Relaxed surfaces of CeNiSi (I41md)

Miller indices refer to the conventional cell with roughly a = 4.1 Å, c = 13.9 Å. A slab's termination, or an adsorbate's site, needn't be the most stable one. Unless it was free, the lattice is the bulk crystal's, which may come from another functional.

A (112) slab with N added as an adsorbate (Ce6NNi6Si6, net moment 2.1 μB), relaxed in RPBE with the first 10 atoms held:
19
Lattice="5.7299 0 0 0 7.65 0 0 0 21.7811" pbc="T T F"
Ni 4.21 1.842 6.939
Ni 0.087 5.667 6.939
Ce 1.359 0.617 7.092
Ce 2.938 4.442 7.092
Si 0.117 3.399 7.336
Si 4.181 7.224 7.336
Ni 1.432 2.833 9.196
Ni 2.865 6.658 9.196
Ce 4.297 1.714 9.648
Ce 0 5.539 9.648
Si 2.887 4.447 10.132
Si 1.447 0.645 10.191
Ni 0.015 0.065 11.943
Ni 4.391 3.894 11.884
Ce 2.821 6.536 12.401
Ce 1.484 2.907 12.467
Si 4.271 1.691 12.62
Si 5.708 5.578 12.738
N 1.522 4.976 13.31

A (112) slab with N added as an adsorbate (Ce6NNi6Si6, net moment 1.3 μB), relaxed in RPBE with the first 10 atoms held:
19
Lattice="5.7299 0 0 0 7.65 0 0 0 21.7811" pbc="T T F"
Si 4.218 1.732 6.663
Si 0.079 5.557 6.663
Ce 1.422 2.807 7.013
Ce 2.875 6.632 7.013
Ni 0.012 0.12 7.356
Ni 4.285 3.945 7.356
Si 1.432 0.634 9.196
Si 2.865 4.459 9.196
Ce 4.297 1.714 9.633
Ce 0 5.539 9.633
Ni 1.523 2.781 10.106
Ni 2.817 6.619 10.098
Si 4.178 7.28 11.899
Si 0.214 3.275 11.975
Ce 1.285 0.455 12.245
Ni 4.051 1.931 12.245
N 2.006 2.562 12.228
Ce 2.975 4.597 12.246
Ni 5.724 5.536 12.361
